Relaxed structures: Fm-3m SrF2(110) on Imma SiB3(110)

4 cells of SrF2(110) on 2 of SiB3(110), with [1-10] along [1-11]; the film is strained by +2.4% and −3.2% in the plane and +0.6% along its normal. The learned potential PET-MAD placed the film on the substrate, for up to three pairs of terminations. DFT then relaxed up to 6 Å on each side of the interface, with the rest of the substrate held and the rest of the film rigid, and the same atoms of each slab alone.

The interface (168 B, 72 F, 56 Si and 36 Sr atoms), relaxed in r2SCAN+rVV10:
332
Lattice="3.0998 7.5344 0 -9.2995 7.5344 0 0 0 56" pbc="T T F"
B -6.198 9.463 7.044
B 0.001 9.463 7.044
B -6.984 8.062 7.278
B -5.364 8.089 7.272
B -0.784 8.062 7.278
B 0.835 8.089 7.272
Si 0.012 3.077 7.61
Si -3.088 10.611 7.61
B -1.625 2.044 7.876
B -7.658 9.529 7.908
B -1.458 9.529 7.908
B -4.725 9.579 7.876
B -3.079 2.974 8.417
B -6.159 7.028 8.394
B 0.041 7.028 8.394
B -6.179 10.509 8.417
Si -3.481 4.936 8.489
Si -6.581 12.47 8.489
Si -5.786 5.079 8.579
Si 0.414 5.079 8.579
B -7.592 7.958 8.89
B -4.708 8.004 8.858
B -1.392 7.958 8.89
B 1.492 8.004 8.858
Si -3.047 7.031 9.332
Si -6.146 14.565 9.332
B -2.102 2.023 9.61
B -7.148 9.528 9.638
B -0.948 9.528 9.638
B -5.202 9.558 9.61
B -6.15 8.051 9.921
B 0.049 8.051 9.921
B 0.035 4.181 10.389
B -3.065 11.715 10.389
B -0.953 2.708 10.696
B 0.981 2.669 10.722
B -4.053 10.243 10.696
B -2.119 10.204 10.722
Si -3.092 5.145 10.907
Si -6.192 12.679 10.907
B -1.384 4.279 11.409
B -4.484 11.814 11.409
B -4.777 4.216 11.465
B 1.422 4.216 11.465
Si -5.791 7.19 11.759
Si 0.409 7.19 11.759
B -0.013 1.797 11.931
B -6.178 5.193 11.912
B 0.021 5.193 11.912
B -3.113 9.331 11.931
Si -3.476 7.328 12.039
Si 2.724 7.328 12.039
B -1.419 2.771 12.402
B -7.912 10.252 12.438
B -4.519 10.306 12.402
B -1.712 10.252 12.438
Si -6.215 9.415 12.996
Si -0.016 9.415 12.996
B -5.237 4.289 13.149
B -0.963 4.322 13.127
B 0.963 4.289 13.149
B -4.062 11.857 13.127
B -0.016 2.831 13.475
B -3.116 10.366 13.475
B -3.116 6.473 13.842
B -6.215 14.008 13.842
B -4.062 4.982 14.19
B -2.137 5.015 14.168
B -7.162 12.517 14.19
B -5.237 12.55 14.168
Si -6.215 7.424 14.322
Si -0.016 7.424 14.322
B -4.519 6.533 14.915
B 1.681 6.533 14.915
B -7.912 6.587 14.879
B -1.712 6.587 14.879
Si -0.394 1.958 15.27
Si -3.494 9.492 15.27
B -3.084 4.119 15.409
B -3.116 7.5 15.384
B 3.084 7.5 15.384
B -6.184 11.654 15.409
Si -5.806 9.661 15.523
Si 0.394 9.661 15.523
B -4.488 5.032 15.914
B 1.712 5.032 15.914
B -1.681 5.086 15.878
B -4.781 12.621 15.878
Si 0.016 4.195 16.472
Si -3.084 11.73 16.472
B -4.062 6.604 16.625
B -2.137 6.637 16.603
B 2.137 6.604 16.625
B -5.237 14.171 16.603
B -3.084 5.146 16.951
B -6.184 12.68 16.951
B -6.184 8.788 17.318
B 0.016 8.788 17.318
B -7.162 7.33 17.644
B -0.963 7.33 17.644
B -5.237 7.297 17.666
B 0.963 7.297 17.666
Si 0.016 2.204 17.797
Si -3.084 9.739 17.797
B -4.781 8.848 18.391
B 1.419 8.848 18.391
B -7.587 8.902 18.355
B -1.388 8.902 18.355
Si -2.706 4.273 18.746
Si -5.806 11.807 18.746
B -6.215 6.434 18.885
B -0.016 6.434 18.885
B -6.184 9.815 18.86
B 0.016 9.815 18.86
Si -0.394 4.442 18.999
Si -3.494 11.976 18.999
B -4.812 7.347 19.39
B 1.388 7.347 19.39
B -7.619 7.401 19.354
B -1.419 7.401 19.354
Si -3.116 6.51 19.948
Si -6.215 14.044 19.948
B -5.237 8.919 20.101
B 0.963 8.919 20.101
B -7.162 8.952 20.079
B -0.963 8.952 20.079
B -6.215 7.461 20.427
B -0.016 7.461 20.427
B -0.016 3.568 20.794
B -3.116 11.103 20.794
B -0.963 2.077 21.142
B -8.337 9.645 21.12
B -4.062 9.612 21.142
B -2.137 9.645 21.12
Si -3.116 4.519 21.273
Si -6.215 12.053 21.273
B 1.388 3.682 21.831
B -1.712 11.217 21.831
B -1.419 3.628 21.867
B -4.519 11.163 21.867
Si -6.594 6.588 22.222
Si -0.394 6.588 22.222
B -0.016 4.595 22.336
B -3.116 12.13 22.336
B 0.016 1.214 22.361
B -3.084 8.749 22.361
Si -2.706 6.756 22.475
Si -5.806 14.291 22.475
B -7.881 9.716 22.83
B -1.681 9.716 22.83
B -1.388 2.127 22.866
B -4.488 9.662 22.866
Si -6.184 8.825 23.424
Si 0.016 8.825 23.424
B -0.963 3.699 23.577
B 0.963 3.732 23.555
B -4.062 11.233 23.577
B -2.137 11.267 23.555
B 0.016 2.241 23.903
B -3.084 9.776 23.903
B -3.084 5.883 24.27
B -6.184 13.418 24.27
B -4.062 4.425 24.596
B -2.137 4.392 24.618
B -5.237 11.927 24.618
B -7.162 11.96 24.596
Si -6.184 6.834 24.749
Si 0.016 6.834 24.749
B -4.488 5.997 25.307
B 1.712 5.997 25.307
B -4.789 13.48 25.347
B -1.684 5.938 25.361
Si 0.352 1.397 25.712
Si -2.731 8.91 25.716
B -3.12 3.514 25.823
B -3.088 6.91 25.834
B -6.224 11.058 25.833
B -6.196 14.464 25.829
Si -6.62 9.067 25.961
Si -0.409 9.054 25.991
B -1.714 4.424 26.347
B -4.528 4.487 26.268
B 1.668 4.498 26.293
B -4.82 11.97 26.354
Si -0.005 3.575 26.898
Si -3.103 11.124 26.871
B -4.066 6.018 27.031
B 2.102 6.048 27.043
B -5.245 13.543 27.048
B -2.155 5.984 27.079
B -3.148 4.499 27.351
B -6.247 12.082 27.381
B -6.218 8.176 27.749
B -0.059 8.181 27.829
B -7.143 6.69 28.093
B -5.25 6.704 28.093
B 0.929 6.722 28.143
B -1.014 6.678 28.174
Si -3.14 9.177 28.368
Si -0.064 1.693 28.459
B -7.663 8.234 28.841
B -4.801 8.259 28.815
B -1.475 8.222 28.903
B 1.36 8.291 28.876
Si -3.518 3.633 29.134
Si -6.643 11.124 29.188
B -6.204 5.735 29.287
B -6.219 9.17 29.269
B -0.059 9.205 29.328
Si -2.778 11.267 29.305
Si 0.331 3.784 29.369
B -0.026 5.813 29.419
B -7.638 6.689 29.795
B -4.735 6.709 29.814
Si -6.217 13.248 29.82
B -1.438 6.71 29.92
B 1.388 6.781 29.866
Si -3.063 5.605 30.218
B -7.009 8.163 30.455
B -5.425 8.203 30.466
B -0.893 8.238 30.566
B 0.817 8.286 30.571
B -6.205 6.7 30.767
B -0.023 6.796 30.981
F -1.681 1.483 31.646
F -1.573 8.953 31.677
F -3.179 5.279 32.046
F -6.122 6.127 32.131
Sr 0.564 1.918 32.448
Sr -2.114 11.32 32.391
Sr -3.561 7.642 32.53
F -6.731 10.767 32.638
Sr 1.766 5.453 32.659
F -0.162 4.082 32.797
F -5.862 14.677 32.958
F -3.626 9.795 33.219
F -3.751 3.282 34.277
F -1.101 2.19 34.52
Sr -1.614 4.657 34.48
F -2.216 7.08 34.461
F -5.007 7.768 34.47
Sr -0.042 8.421 34.468
F -3.223 11.972 34.482
F 0.489 6.097 34.644
Sr -7.233 6.623 34.584
F -7.602 9.009 34.631
Sr -5.512 10.298 34.602
F -6.072 12.625 34.717
F -3.03 5.107 36.52
F -1.44 8.906 36.489
Sr -2.042 11.302 36.539
Sr 0.252 1.873 36.586
F -0.34 4.25 36.566
Sr 1.818 5.623 36.633
F -5.735 6.157 36.624
F -8.487 7.034 36.633
Sr -3.601 7.499 36.563
F 1.216 8.026 36.584
F -4.128 9.893 36.587
F -6.914 10.765 36.65
F -1.089 2.308 38.629
F -3.797 3.314 38.629
Sr -1.668 4.694 38.63
F 0.461 6.075 38.629
Sr -7.093 6.577 38.63
F -2.247 7.081 38.629
F -4.964 7.959 38.629
Sr -0.118 8.461 38.63
F -7.671 8.964 38.629
Sr -5.543 10.344 38.63
F -3.414 11.726 38.629
F -6.122 12.732 38.629
Sr 0.269 1.868 40.683
F -0.309 4.255 40.682
F -3.027 5.133 40.682
Sr 1.819 5.635 40.683
F -5.734 6.139 40.682
F -8.451 7.017 40.682
Sr -3.606 7.519 40.683
F 1.241 8.023 40.682
F -1.477 8.901 40.682
F -4.184 9.906 40.682
F -6.901 10.784 40.682
Sr -2.056 11.286 40.683
F -1.089 2.308 42.735
F -3.797 3.314 42.735
Sr -1.668 4.694 42.736
F 0.461 6.075 42.735
Sr -7.093 6.577 42.736
F -2.247 7.081 42.735
F -4.964 7.959 42.735
Sr -0.118 8.461 42.736
F -7.671 8.964 42.735
Sr -5.543 10.344 42.736
F -3.414 11.726 42.735
F -6.122 12.732 42.735
Sr 0.27 1.867 44.766
F -0.309 4.258 44.799
F -3.023 5.129 44.8
Sr 1.819 5.635 44.766
F -5.734 6.141 44.799
F -8.448 7.012 44.8
Sr -3.605 7.518 44.766
F 1.241 8.025 44.799
F -1.473 8.896 44.8
F -4.184 9.909 44.799
F -6.898 10.779 44.8
Sr -2.055 11.285 44.766
F -1.09 2.309 46.816
F -3.794 3.308 46.815
F 0.46 6.077 46.816
F -2.244 7.075 46.815
F -4.965 7.96 46.816
F -7.668 8.959 46.815
F -3.415 11.727 46.816
F -6.119 12.726 46.815
Sr -1.668 4.691 46.901
Sr -7.093 6.575 46.901
Sr -0.118 8.459 46.901
Sr -5.543 10.342 46.901
Sr 0.27 1.864 48.738
Sr 1.82 5.631 48.738
Sr -3.605 7.515 48.738
Sr -2.055 11.282 48.738
F -0.215 4.245 48.868
F -3.111 5.136 48.871
F -5.64 6.128 48.868
F -8.536 7.019 48.871
F 1.335 8.012 48.868
F -1.562 8.903 48.871
F -4.09 9.895 48.868
F -6.986 10.786 48.871

The strained slab of Fm-3m SrF2(110) alone (72 F and 36 Sr atoms), relaxed in r2SCAN+rVV10:
108
Lattice="3.0998 7.5344 0 -9.2995 7.5344 0 0 0 30.24" pbc="T T F"
F -0.204 4.28 6.934
F -3.101 5.171 6.932
F -5.629 6.165 6.936
F -8.525 7.054 6.931
F 1.346 8.046 6.934
F -1.552 8.939 6.932
F -4.079 9.931 6.937
F -6.975 10.82 6.933
Sr 0.282 1.899 7.064
Sr 1.832 5.666 7.065
Sr -3.593 7.55 7.065
Sr -2.044 11.319 7.065
Sr -1.656 4.727 8.899
Sr -7.082 6.611 8.901
Sr -0.106 8.494 8.898
Sr -5.531 10.377 8.902
F -1.077 2.345 8.987
F -3.781 3.344 8.986
F 0.472 6.112 8.987
F -2.231 7.111 8.987
F -4.952 7.996 8.988
F -7.656 8.995 8.988
F -3.402 11.764 8.988
F -6.106 12.761 8.988
Sr 0.28 1.904 11.036
F -0.299 4.295 11.005
F -3.013 5.165 11.004
Sr 1.831 5.671 11.036
F -5.724 6.179 11.005
F -8.438 7.048 11.005
Sr -3.593 7.555 11.036
F 1.251 8.062 11.005
F -1.463 8.932 11.005
F -4.173 9.946 11.005
F -6.888 10.816 11.005
Sr -2.043 11.323 11.036
F -1.078 2.344 13.068
F -3.785 3.35 13.067
Sr -1.657 4.73 13.068
F 0.472 6.111 13.068
Sr -7.082 6.613 13.068
F -2.236 7.117 13.067
F -4.953 7.995 13.068
Sr -0.107 8.497 13.068
F -7.66 9.001 13.067
Sr -5.532 10.38 13.068
F -3.403 11.762 13.068
F -6.11 12.768 13.067
Sr 0.28 1.904 15.121
F -0.298 4.292 15.12
F -3.015 5.17 15.12
Sr 1.83 5.672 15.121
F -5.723 6.175 15.12
F -8.44 7.053 15.12
Sr -3.595 7.555 15.121
F 1.252 8.059 15.12
F -1.465 8.937 15.12
F -4.173 9.942 15.12
F -6.89 10.82 15.12
Sr -2.045 11.322 15.121
F -1.078 2.344 17.173
F -3.785 3.35 17.173
Sr -1.657 4.73 17.174
F 0.472 6.111 17.173
Sr -7.082 6.613 17.174
F -2.236 7.117 17.173
F -4.953 7.995 17.173
Sr -0.107 8.497 17.174
F -7.66 9.001 17.173
Sr -5.532 10.38 17.174
F -3.403 11.762 17.173
F -6.11 12.768 17.173
Sr 0.281 1.903 19.204
F -0.298 4.294 19.237
F -3.012 5.165 19.238
Sr 1.831 5.671 19.204
F -5.722 6.178 19.237
F -8.436 7.048 19.238
Sr -3.594 7.554 19.204
F 1.252 8.061 19.237
F -1.462 8.932 19.238
F -4.172 9.945 19.237
F -6.886 10.816 19.238
Sr -2.044 11.322 19.204
F -1.079 2.346 21.254
F -3.782 3.344 21.253
Sr -1.657 4.727 21.339
F 0.471 6.113 21.254
Sr -7.082 6.611 21.339
F -2.232 7.112 21.253
F -4.954 7.996 21.254
Sr -0.107 8.495 21.339
F -7.657 8.995 21.253
Sr -5.532 10.378 21.339
F -3.404 11.764 21.254
F -6.107 12.762 21.253
Sr 0.281 1.9 23.176
Sr 1.831 5.668 23.176
Sr -3.594 7.551 23.176
Sr -2.044 11.318 23.176
F -0.204 4.281 23.306
F -3.1 5.172 23.309
F -5.628 6.164 23.306
F -8.525 7.055 23.309
F 1.346 8.048 23.306
F -1.55 8.939 23.309
F -4.079 9.931 23.306
F -6.975 10.822 23.309
